Relaxed structures from a DFT study of P on Si's site at the perfect screw dislocation in SiC (F-43m)

They can include metastable forms and reference structures, such as a clean host or a free molecule. Learned potentials proposed many of the starting structures, and made any amorphous part.

The defect in the perfect supercell (C288PSi287, charge +1), relaxed in r2SCAN:
576
Lattice="16.0065 -15.0911 0 16.0065 15.0911 0 0 0 12.3218" pbc="T T T"
C 16.007 -13.204 0
Si 17.786 -12.575 0
C 12.45 -10.691 0
C 17.787 -10.688 0
Si 14.229 -10.06 0
Si 19.564 -10.061 0
C 8.893 -8.176 0
C 14.229 -8.175 0
C 19.568 -8.173 -0.001
Si 10.671 -7.546 0
Si 16.007 -7.545 0
Si 21.343 -7.546 0.002
C 10.671 -5.66 0
C 16.008 -5.659 0
Si 7.115 -5.031 0
Si 12.45 -5.031 0
Si 17.785 -5.029 -0.001
Si 23.122 -5.019 0.016
C 7.114 -3.145 0
C 12.45 -3.144 0
C 17.785 -3.143 0
C 23.12 -3.143 0
C 28.457 -3.143 0.001
Si 3.559 -2.515 0
Si 8.893 -2.517 0
Si 14.227 -2.515 0
Si 19.56 -2.513 0
Si 24.89 -2.52 0.015
C 3.557 -0.629 0
C 8.893 -0.629 0
C 14.227 -0.628 0
C 19.563 -0.628 0
C 30.235 -0.629 0
Si 0.003 0.002 0
Si 5.336 -0.001 0
Si 10.671 -0.002 0
Si 16.005 0 0
Si 21.339 0.003 0
Si 26.679 0 0.002
C 5.336 1.887 0
C 10.671 1.886 0
C 16.006 1.887 0
C 21.342 1.886 0
C 26.678 1.883 -0.001
Si 7.114 2.512 0
Si 12.449 2.513 0
Si 17.784 2.516 0
Si 23.12 2.515 0
Si 28.457 2.515 0.001
C 7.114 4.402 0
C 12.449 4.403 0
C 17.784 4.402 0
C 23.121 4.4 0
Si 8.891 5.021 0.001
Si 14.23 5.028 0
Si 19.564 5.031 0
Si 24.899 5.03 0
C 8.892 6.916 0.001
C 14.227 6.918 0
C 19.563 6.917 0
Si 16.009 7.545 0
Si 21.343 7.545 0
C 16.005 9.432 0
C 21.342 9.431 0
Si 17.788 10.061 0
C 17.785 11.947 0
Si 14.236 12.581 0.001
Si 15.119 -12.575 1.54
C 15.118 -10.689 1.54
C 20.453 -10.69 1.54
Si 11.561 -10.06 1.54
Si 16.896 -10.06 1.54
C 11.561 -8.175 1.54
C 16.898 -8.174 1.54
C 22.232 -8.174 1.54
Si 8.004 -7.546 1.54
Si 13.339 -7.545 1.54
Si 18.675 -7.546 1.54
C 8.003 -5.66 1.54
C 13.34 -5.659 1.54
C 18.679 -5.659 1.538
C 24.009 -5.66 1.542
Si 9.782 -5.031 1.54
Si 15.117 -5.03 1.54
Si 20.455 -5.029 1.54
Si 25.773 -5.019 1.547
C 4.446 -3.145 1.54
C 9.782 -3.145 1.54
C 15.117 -3.143 1.54
C 20.453 -3.144 1.54
C 25.789 -3.143 1.542
Si 6.226 -2.516 1.54
Si 11.56 -2.516 1.54
Si 16.894 -2.514 1.54
Si 22.226 -2.511 1.545
Si 27.57 -2.51 1.544
C 0.889 -0.629 1.54
C 6.225 -0.629 1.54
C 11.56 -0.629 1.54
C 16.895 -0.628 1.54
C 22.231 -0.629 1.539
C 27.567 -0.629 1.54
Si 2.669 0 1.54
Si 8.003 -0.002 1.54
Si 13.338 0 1.54
Si 18.672 0.002 1.54
Si 24.009 -0.002 1.54
Si 29.348 0.003 1.541
C 2.668 1.886 1.54
C 8.003 1.886 1.54
C 13.338 1.888 1.541
C 18.674 1.887 1.54
C 24.012 1.882 1.538
C 29.346 1.887 1.54
Si 4.446 2.514 1.54
Si 9.781 2.512 1.54
Si 15.117 2.515 1.54
Si 20.452 2.516 1.54
Si 25.789 2.515 1.54
C 9.781 4.402 1.54
C 15.116 4.403 1.541
C 20.453 4.402 1.54
C 25.789 4.4 1.54
Si 6.223 5.027 1.541
Si 11.558 5.03 1.538
Si 16.896 5.03 1.54
Si 22.232 5.03 1.54
C 11.555 6.93 1.534
C 16.895 6.917 1.541
C 22.231 6.916 1.54
Si 8 7.541 1.544
Si 13.339 7.546 1.538
Si 18.675 7.545 1.54
C 13.325 9.433 1.534
C 18.673 9.432 1.541
Si 15.117 10.063 1.538
Si 20.454 10.06 1.54
C 15.116 11.948 1.54
Si 16.899 12.577 1.54
C 16.007 -13.204 3.08
Si 17.786 -12.576 3.081
C 12.45 -10.689 3.08
C 17.785 -10.689 3.08
Si 14.229 -10.06 3.08
Si 19.563 -10.062 3.081
C 8.893 -8.175 3.08
C 14.229 -8.174 3.08
C 19.564 -8.174 3.08
Si 10.672 -7.546 3.08
Si 16.007 -7.545 3.08
Si 21.34 -7.547 3.082
C 10.672 -5.66 3.08
C 16.009 -5.659 3.08
C 21.343 -5.659 3.08
Si 7.114 -5.031 3.081
Si 12.45 -5.03 3.08
Si 17.786 -5.03 3.08
Si 23.115 -5.029 3.086
C 7.114 -3.145 3.081
C 12.45 -3.144 3.081
C 17.785 -3.144 3.08
C 23.121 -3.144 3.08
C 28.456 -3.143 3.08
Si 3.558 -2.516 3.081
Si 8.893 -2.516 3.08
Si 14.227 -2.515 3.081
Si 19.561 -2.514 3.081
Si 24.896 -2.51 3.086
C 3.557 -0.629 3.08
C 8.892 -0.629 3.08
C 14.228 -0.628 3.081
C 19.564 -0.629 3.08
C 24.9 -0.629 3.08
C 30.235 -0.628 3.081
Si 0.002 0.002 3.081
Si 5.336 -0.001 3.08
Si 10.671 -0.002 3.08
Si 16.005 0.001 3.081
Si 21.34 0.002 3.081
Si 26.679 0.003 3.082
C 5.335 1.886 3.08
C 10.671 1.887 3.08
C 16.006 1.888 3.081
C 21.342 1.886 3.08
C 26.678 1.886 3.08
Si 7.114 2.512 3.081
Si 12.448 2.516 3.08
Si 17.784 2.516 3.081
Si 23.121 2.515 3.08
Si 28.457 2.517 3.081
C 7.114 4.401 3.081
C 12.447 4.407 3.079
C 17.784 4.402 3.081
C 23.122 4.4 3.08
Si 8.891 5.027 3.081
Si 14.227 5.031 3.08
Si 19.564 5.031 3.081
Si 24.9 5.03 3.08
C 8.892 6.917 3.08
C 14.224 6.92 3.079
C 19.563 6.917 3.081
Si 10.667 7.545 3.08
Si 16.006 7.546 3.08
Si 21.343 7.545 3.081
C 10.67 9.433 3.071
C 16 9.433 3.079
C 21.341 9.431 3.081
Si 12.449 10.065 3.08
Si 17.784 10.061 3.08
C 17.784 11.947 3.08
Si 14.231 12.579 3.081
Si 15.119 -12.575 4.621
C 15.118 -10.689 4.621
C 20.453 -10.69 4.621
Si 11.561 -10.06 4.621
Si 16.896 -10.06 4.621
C 11.561 -8.174 4.621
C 16.897 -8.174 4.621
C 22.231 -8.175 4.621
Si 8.004 -7.546 4.621
Si 13.34 -7.545 4.621
Si 18.673 -7.546 4.621
C 8.003 -5.66 4.621
C 13.34 -5.659 4.621
C 18.675 -5.659 4.621
C 24.01 -5.66 4.621
Si 9.782 -5.031 4.621
Si 15.118 -5.03 4.621
Si 20.45 -5.029 4.621
Si 25.784 -5.027 4.621
C 4.446 -3.145 4.621
C 9.782 -3.144 4.621
C 15.118 -3.144 4.621
C 20.453 -3.144 4.621
C 25.789 -3.144 4.621
Si 6.225 -2.517 4.621
Si 11.56 -2.516 4.621
Si 16.895 -2.514 4.621
Si 22.227 -2.512 4.621
Si 27.568 -2.511 4.621
C 0.889 -0.629 4.621
C 6.225 -0.63 4.621
C 11.56 -0.628 4.621
C 16.896 -0.628 4.621
C 22.231 -0.628 4.621
C 27.568 -0.628 4.621
Si 2.669 0 4.621
Si 8.003 -0.002 4.621
Si 13.338 0.001 4.621
Si 18.673 0.001 4.621
Si 24.008 0.003 4.621
Si 29.348 0.003 4.621
C 2.668 1.886 4.621
C 8.003 1.886 4.621
C 13.337 1.89 4.621
C 18.674 1.887 4.621
C 24.011 1.886 4.621
C 29.346 1.887 4.621
Si 4.446 2.514 4.621
Si 9.781 2.513 4.621
Si 15.116 2.516 4.621
Si 20.452 2.516 4.621
Si 25.789 2.517 4.621
C 9.781 4.402 4.621
C 15.115 4.404 4.621
C 20.453 4.401 4.621
C 25.789 4.401 4.621
Si 6.223 5.028 4.621
Si 11.558 5.031 4.621
Si 16.895 5.031 4.621
Si 22.232 5.029 4.621
C 11.557 6.921 4.621
C 16.893 6.918 4.621
C 22.232 6.915 4.621
Si 8 7.543 4.621
Si 13.338 7.547 4.621
Si 18.674 7.546 4.621
C 13.334 9.434 4.621
C 18.671 9.432 4.621
Si 15.116 10.063 4.621
Si 20.452 10.06 4.621
C 15.117 11.948 4.621
Si 16.898 12.577 4.621
C 16.007 -13.204 6.161
Si 17.786 -12.576 6.161
C 12.45 -10.689 6.161
C 17.785 -10.689 6.161
Si 14.229 -10.06 6.161
Si 19.563 -10.062 6.161
C 8.893 -8.175 6.161
C 14.229 -8.174 6.161
C 19.564 -8.174 6.161
Si 10.672 -7.546 6.161
Si 16.007 -7.545 6.161
Si 21.34 -7.547 6.16
C 10.672 -5.66 6.161
C 16.009 -5.659 6.162
C 21.343 -5.659 6.161
Si 7.114 -5.031 6.161
Si 12.45 -5.03 6.161
Si 17.786 -5.03 6.162
Si 23.115 -5.029 6.156
C 7.114 -3.145 6.161
C 12.45 -3.144 6.161
C 17.785 -3.144 6.161
C 23.121 -3.144 6.161
C 28.456 -3.143 6.161
Si 3.558 -2.516 6.161
Si 8.893 -2.516 6.161
Si 14.227 -2.515 6.161
Si 19.561 -2.514 6.16
Si 24.896 -2.51 6.156
C 3.557 -0.629 6.161
C 8.892 -0.629 6.161
C 14.228 -0.628 6.16
C 19.564 -0.629 6.161
C 24.9 -0.629 6.161
C 30.235 -0.628 6.161
Si 0.002 0.002 6.161
Si 5.336 -0.001 6.161
Si 10.671 -0.002 6.161
Si 16.005 0.001 6.161
Si 21.34 0.002 6.16
Si 26.679 0.003 6.16
C 5.335 1.886 6.161
C 10.671 1.887 6.161
C 16.006 1.888 6.16
C 21.342 1.886 6.161
C 26.678 1.886 6.161
Si 7.114 2.512 6.161
Si 12.448 2.516 6.162
Si 17.784 2.516 6.161
Si 23.121 2.515 6.162
Si 28.457 2.517 6.161
C 7.114 4.401 6.161
C 12.447 4.407 6.162
C 17.784 4.402 6.161
C 23.122 4.4 6.162
Si 8.891 5.027 6.16
Si 14.227 5.031 6.161
Si 19.564 5.031 6.161
Si 24.9 5.03 6.161
C 8.892 6.917 6.161
C 14.224 6.92 6.162
C 19.563 6.917 6.161
Si 10.667 7.545 6.161
Si 16.006 7.546 6.161
Si 21.343 7.545 6.161
C 10.67 9.433 6.171
C 16 9.433 6.162
C 21.341 9.431 6.161
Si 12.449 10.065 6.161
Si 17.784 10.061 6.162
C 17.784 11.947 6.161
Si 14.231 12.579 6.16
Si 15.119 -12.575 7.701
C 15.118 -10.689 7.701
C 20.453 -10.69 7.701
Si 11.561 -10.06 7.701
Si 16.896 -10.06 7.701
C 11.561 -8.175 7.701
C 16.898 -8.174 7.702
C 22.232 -8.174 7.701
Si 8.004 -7.546 7.701
Si 13.339 -7.545 7.701
Si 18.675 -7.546 7.701
C 8.003 -5.66 7.701
C 13.34 -5.659 7.701
C 18.679 -5.659 7.704
C 24.009 -5.66 7.699
Si 9.782 -5.031 7.701
Si 15.117 -5.03 7.701
Si 20.455 -5.029 7.701
Si 25.773 -5.019 7.694
C 4.446 -3.145 7.701
C 9.782 -3.145 7.701
C 15.117 -3.143 7.701
C 20.453 -3.144 7.702
C 25.789 -3.143 7.7
Si 6.226 -2.516 7.701
Si 11.56 -2.516 7.701
Si 16.894 -2.514 7.701
Si 22.226 -2.511 7.697
Si 27.57 -2.51 7.697
C 0.889 -0.629 7.701
C 6.225 -0.629 7.701
C 11.56 -0.629 7.701
C 16.895 -0.628 7.701
C 22.231 -0.629 7.702
C 27.567 -0.629 7.701
Si 2.669 0 7.701
Si 8.004 -0.002 7.701
Si 13.338 0 7.701
Si 18.672 0.002 7.701
Si 24.009 -0.002 7.701
Si 29.348 0.003 7.7
C 2.668 1.886 7.701
C 8.003 1.886 7.701
C 13.338 1.888 7.701
C 18.674 1.887 7.701
C 24.012 1.882 7.704
C 29.346 1.887 7.701
Si 4.446 2.514 7.701
Si 9.781 2.512 7.701
Si 15.117 2.515 7.701
Si 20.452 2.516 7.701
Si 25.789 2.515 7.701
C 9.781 4.402 7.701
C 15.116 4.403 7.701
C 20.453 4.402 7.701
C 25.789 4.4 7.702
Si 6.223 5.027 7.7
Si 11.558 5.03 7.704
Si 16.896 5.03 7.701
Si 22.232 5.03 7.701
C 11.555 6.93 7.708
C 16.895 6.917 7.701
C 22.231 6.916 7.701
Si 8 7.541 7.697
Si 13.339 7.546 7.703
Si 18.675 7.545 7.701
C 13.325 9.433 7.708
C 18.673 9.432 7.701
Si 15.117 10.063 7.704
Si 20.454 10.06 7.701
C 15.116 11.948 7.701
Si 16.899 12.577 7.701
C 16.007 -13.204 9.241
Si 17.786 -12.575 9.241
C 12.45 -10.691 9.242
C 17.787 -10.688 9.242
Si 14.229 -10.06 9.241
Si 19.564 -10.061 9.241
C 8.893 -8.176 9.241
C 14.229 -8.175 9.242
C 19.568 -8.173 9.242
Si 10.671 -7.546 9.241
Si 16.007 -7.545 9.241
Si 21.343 -7.546 9.24
C 10.671 -5.66 9.241
C 16.008 -5.659 9.242
C 21.356 -5.658 9.248
Si 7.115 -5.031 9.241
Si 12.45 -5.031 9.241
Si 17.785 -5.029 9.242
Si 23.122 -5.019 9.226
C 7.114 -3.145 9.241
C 12.45 -3.144 9.241
C 17.785 -3.143 9.242
C 23.12 -3.143 9.241
C 28.457 -3.143 9.24
Si 3.559 -2.515 9.241
Si 8.893 -2.517 9.241
Si 14.227 -2.515 9.241
Si 19.56 -2.513 9.241
Si 24.89 -2.52 9.226
C 3.557 -0.629 9.241
C 8.893 -0.629 9.241
C 14.227 -0.628 9.241
C 19.563 -0.628 9.241
C 24.904 -0.641 9.248
C 30.235 -0.629 9.241
Si 0.003 0.002 9.241
Si 5.336 -0.001 9.241
Si 10.671 -0.002 9.241
Si 16.005 0 9.241
Si 21.339 0.002 9.241
Si 26.679 0 9.24
C 5.336 1.887 9.241
C 10.671 1.886 9.241
C 16.006 1.887 9.241
C 21.342 1.886 9.242
C 26.678 1.883 9.242
Si 7.114 2.512 9.241
Si 12.449 2.513 9.241
Si 17.784 2.516 9.241
Si 23.12 2.515 9.242
Si 28.457 2.515 9.241
C 7.114 4.402 9.241
C 12.449 4.403 9.241
C 17.784 4.402 9.241
C 23.121 4.4 9.242
Si 8.891 5.021 9.24
Si 14.23 5.029 9.241
Si 19.564 5.031 9.241
Si 24.899 5.03 9.242
C 8.892 6.916 9.24
C 14.227 6.918 9.242
C 19.563 6.917 9.241
Si 16.009 7.545 9.241
Si 21.343 7.545 9.241
C 16.005 9.432 9.241
C 21.342 9.431 9.241
Si 17.788 10.061 9.241
C 17.785 11.947 9.241
Si 14.236 12.581 9.24
Si 10.665 7.53 9.251
C 10.641 9.454 9.293
Si 12.463 10.072 9.251
Si 15.118 -12.576 10.782
C 15.117 -10.691 10.782
C 20.456 -10.685 10.782
Si 11.561 -10.061 10.782
Si 16.896 -10.061 10.782
C 11.561 -8.175 10.782
C 16.898 -8.174 10.782
C 22.241 -8.162 10.782
Si 8.004 -7.546 10.782
Si 13.339 -7.545 10.782
Si 18.675 -7.545 10.782
C 8.003 -5.66 10.782
C 13.34 -5.659 10.782
C 18.679 -5.658 10.782
C 24.071 -5.638 10.781
Si 9.782 -5.031 10.782
Si 15.117 -5.03 10.782
Si 20.453 -5.027 10.782
P 25.788 -5.03 10.781
C 25.789 -3.208 10.781
C 4.446 -3.144 10.782
C 9.782 -3.145 10.782
C 15.117 -3.144 10.782
C 20.453 -3.143 10.782
Si 6.226 -2.516 10.782
Si 11.56 -2.516 10.782
Si 16.894 -2.514 10.782
Si 22.225 -2.51 10.781
Si 27.586 -2.52 10.782
C 0.89 -0.628 10.782
C 6.225 -0.629 10.782
C 11.56 -0.629 10.782
C 16.895 -0.628 10.782
C 22.231 -0.629 10.782
C 27.559 -0.641 10.782
Si 2.67 0.001 10.782
Si 8.003 -0.002 10.782
Si 13.338 -0.001 10.782
Si 18.672 0.002 10.782
Si 24.007 -0.001 10.781
Si 29.347 -0.002 10.782
C 2.669 1.888 10.782
C 8.003 1.886 10.782
C 13.338 1.887 10.782
C 18.674 1.887 10.782
C 24.011 1.882 10.782
C 29.343 1.882 10.782
Si 4.448 2.516 10.782
Si 9.782 2.51 10.782
Si 15.117 2.514 10.782
Si 20.451 2.517 10.782
Si 25.789 2.515 10.782
C 9.782 4.401 10.782
C 15.117 4.402 10.782
C 20.453 4.402 10.782
C 25.789 4.399 10.782
Si 6.228 5.03 10.782
Si 11.561 5.022 10.782
Si 16.897 5.03 10.782
Si 22.231 5.03 10.782
C 11.561 6.916 10.782
C 16.895 6.917 10.782
C 22.231 6.916 10.782
Si 8.014 7.53 10.781
Si 13.345 7.542 10.782
Si 18.676 7.546 10.782
C 13.34 9.432 10.782
C 18.674 9.432 10.782
Si 15.126 10.063 10.782
Si 20.454 10.06 10.782
C 15.118 11.948 10.782
Si 16.9 12.578 10.782
C 21.356 -5.658 12.315
C 24.904 -0.641 12.315
Si 10.665 7.53 12.312
C 10.641 9.454 12.27
Si 12.463 10.072 12.312
